Relaxed structures: Rh on ZnS(110)

The contact is strained to fit the semiconductor's face, in one or more orientations, and the learned potential PET-MAD chose the terminations. DFT then relaxed each cell, with the semiconductor's middle held.

A periodic cell with two interfaces (Rh37S27Zn24), relaxed in r2SCAN:
88
Lattice="3.8099 5.388 0 -3.8099 5.388 0 1.9173 1.7597 36.6837" pbc="T T T"
Zn -1.905 2.694 0
Zn 1.905 2.694 0
S 0 4.041 0
S 0 9.429 0
Zn 0 5.388 1.905
Zn 3.81 5.388 1.905
S -1.905 6.735 1.905
S 1.905 6.735 1.905
Zn 1.905 2.694 3.81
S 0 4.041 3.81
Zn 1.905 8.082 3.81
S 0 9.429 3.81
Zn 0.002 5.404 5.691
Zn 3.812 5.382 5.719
S -1.91 6.739 5.72
S 1.913 6.739 5.719
Zn 1.899 2.696 7.64
S 0.003 4.039 7.582
Zn 1.917 8.084 7.639
S 0.003 9.407 7.612
Zn 0.005 5.581 9.263
Zn 3.815 5.351 9.516
S -1.948 6.762 9.536
S 1.957 6.762 9.535
S 0.006 9.286 11.533
S 0.005 5.553 11.804
Rh -1.5 7.426 11.848
Rh 1.511 7.427 11.847
S 0.005 2.042 12.341
Rh -1.943 4.709 12.651
Rh 1.956 4.711 12.65
Rh 0.006 3.396 14.043
Rh 3.816 6.043 14.045
Rh 0.006 8.726 14.038
Rh 0.006 6.073 14.053
Rh -1.903 4.712 15.396
Rh 1.916 4.713 15.396
Rh -1.895 7.408 15.401
Rh 1.907 7.408 15.401
Rh 0.006 3.365 16.733
Rh 0.006 6.05 16.71
Rh 3.816 6.073 16.723
Rh 0.006 8.771 16.717
Rh 1.901 4.715 18.043
Rh -1.896 7.408 18.029
Rh 1.909 7.408 18.029
Rh 1.921 10.103 18.043
Rh 0.006 3.364 19.394
Rh 0.006 6.05 19.381
Rh 3.816 6.046 19.367
Rh 0.006 8.761 19.375
Rh 1.922 4.713 20.722
Rh -1.903 7.404 20.702
Rh 1.916 7.405 20.702
Rh 1.9 10.101 20.721
Rh 0.006 6.062 21.971
Rh 3.816 6.057 21.999
Rh 0.006 8.748 22.046
Rh 0.006 3.359 22.061
Rh 1.952 4.69 23.398
Rh -1.95 7.405 23.42
Rh 1.963 7.406 23.421
Rh 1.871 10.079 23.397
Rh 0.005 6.053 24.628
Zn 0.007 3.421 24.722
Zn 0.007 8.739 24.695
S 2.198 6.041 25.209
S 1.622 11.429 25.209
S 0.012 8.539 27.121
S 3.822 8.507 27.13
Zn -1.881 7.214 27.304
Zn 1.906 7.216 27.306
Zn 0.012 4.453 29.03
Zn 0.012 9.861 29.033
S 1.91 5.791 29.103
S 1.924 11.179 29.102
Zn -1.89 7.16 30.987
Zn 1.914 7.161 30.987
S 0.012 8.509 30.956
S 3.822 8.502 30.958
Zn 0.012 4.454 32.874
S 1.917 5.801 32.874
Zn 0.012 9.842 32.874
S 1.917 11.189 32.874
Zn -1.893 7.148 34.779
Zn 1.917 7.148 34.779
S 0.012 8.495 34.779
S 3.822 8.495 34.779

A periodic cell with two interfaces (Rh60S43Zn41), relaxed in r2SCAN:
144
Lattice="3.8099 5.388 0 -7.6198 5.388 0 3.9706 -1.4928 40.1919" pbc="T T T"
Zn -1.905 2.694 0
Zn 1.905 2.694 0
S -3.81 4.041 0
S 0 4.041 0
Zn -1.905 8.082 0
S -3.81 9.429 0
Zn -3.81 5.388 1.905
Zn 0 5.388 1.905
Zn 3.81 5.388 1.905
S -5.715 6.735 1.905
S -1.905 6.735 1.905
S 1.905 6.735 1.905
Zn -1.905 2.694 3.81
Zn 1.905 2.694 3.81
S -3.81 4.041 3.81
S 0 4.041 3.81
Zn -1.905 8.082 3.81
S -3.81 9.429 3.81
Zn -3.803 5.403 5.7
Zn -0.003 5.394 5.706
Zn 3.788 5.391 5.719
S -5.723 6.727 5.722
S -1.902 6.755 5.723
S 1.892 6.753 5.732
S 0.009 4.011 7.589
S 3.774 4.045 7.632
S -3.81 4.081 7.63
Zn -1.901 8.16 7.608
Zn 1.904 2.648 7.66
Zn -1.917 2.716 7.653
Zn -0.056 5.515 9.322
Zn -3.925 5.63 9.338
Zn 3.77 5.447 9.472
S -1.948 6.805 9.466
S 1.86 6.783 9.554
S 1.796 1.446 9.685
S -0.25 4.322 11.454
S 3.807 4.451 11.684
Rh -5.483 5.244 11.668
Rh -1.159 6.514 11.773
Zn 1.391 7.431 11.817
S -3.379 5.938 12.288
Rh -3.163 8.085 13.043
Rh -1.866 4.276 13.075
Rh 3.271 6.101 13.149
Zn -0.593 8.736 13.11
Zn 1.891 1.837 13.23
Rh 0.754 5.265 13.232
Rh 0.057 3.032 14.523
Rh 5.198 4.838 14.512
Rh -3.723 5.73 14.506
Rh -1.176 6.648 14.531
Rh 1.388 7.507 14.508
Rh 2.633 3.955 14.568
Rh 3.28 6.192 15.85
Rh -3.075 7.975 15.846
Rh -0.551 8.889 15.843
Rh 2.016 1.704 15.881
Rh -1.826 4.372 15.859
Rh 0.704 5.285 15.855
Rh 0.083 3.049 17.207
Rh 2.628 3.945 17.207
Rh 5.163 4.824 17.162
Rh -3.705 5.719 17.192
Rh -1.177 6.637 17.195
Rh 1.369 7.526 17.189
Rh 2.007 1.68 18.545
Rh -1.826 4.4 18.549
Rh 0.718 5.3 18.53
Rh 3.274 6.186 18.514
Rh -3.081 7.965 18.534
Rh -0.55 8.885 18.539
Rh 0.086 3.045 19.848
Rh 2.617 3.94 19.835
Rh 5.169 4.833 19.836
Rh 1.354 7.537 19.845
Rh -3.711 5.733 19.905
Rh -1.185 6.621 19.872
Rh 3.27 6.171 21.137
Rh 2 1.666 21.187
Rh -1.813 4.387 21.218
Rh 0.729 5.301 21.17
Rh -3.084 7.971 21.186
Rh -0.55 8.882 21.182
Rh 0.088 3.041 22.496
Rh 2.631 3.924 22.495
Rh 5.182 4.809 22.519
Rh -1.182 6.646 22.55
Rh 1.333 7.557 22.54
Rh -3.711 5.725 22.632
Rh 3.218 6.163 23.738
Rh 0.679 5.272 23.812
Rh 2.036 1.755 23.87
Rh 4.536 2.626 23.894
Rh -1.785 4.335 23.905
Rh -0.554 8.885 23.92
Rh 2.555 3.993 25.203
Rh 5.068 4.952 25.196
Rh -1.172 6.659 25.21
Rh 1.482 7.378 25.24
S 0.392 1.92 25.398
Rh -3.679 5.67 25.446
Rh -0.076 4.026 26.173
Zn 4.391 2.731 26.458
S 1.667 5.523 26.608
Zn -0.171 8.602 26.672
S -1.883 5.324 26.902
S 2.406 -0.237 27.123
S 0.131 2.648 28.581
Zn 2.125 6.602 28.746
Zn 2.021 1.35 28.817
S 4.014 2.554 28.767
Zn -1.763 6.547 28.942
S 0.161 7.84 28.87
Zn 0.171 3.839 30.575
S 2.076 5.217 30.626
S 2.07 -0.095 30.678
Zn -3.687 3.892 30.684
Zn 4.007 3.935 30.657
S -1.746 5.166 30.759
S 0.163 2.545 32.543
Zn 2.068 6.574 32.537
Zn 2.072 1.217 32.593
S 3.983 2.56 32.562
Zn -1.747 6.58 32.607
S 0.154 7.92 32.589
S 2.071 -0.145 34.485
Zn -3.65 3.888 34.477
Zn 0.164 3.885 34.456
Zn 3.971 3.898 34.471
S -1.745 5.229 34.5
S 2.065 5.243 34.466
Zn 2.066 1.201 36.382
S 0.161 2.548 36.382
S 3.971 2.548 36.382
Zn -1.744 6.589 36.382
Zn 2.066 6.589 36.382
S 0.161 7.936 36.382
S 2.066 -0.146 38.287
Zn -3.649 3.895 38.287
Zn 0.161 3.895 38.287
Zn 3.971 3.895 38.287
S -1.744 5.242 38.287
S 2.066 5.242 38.287
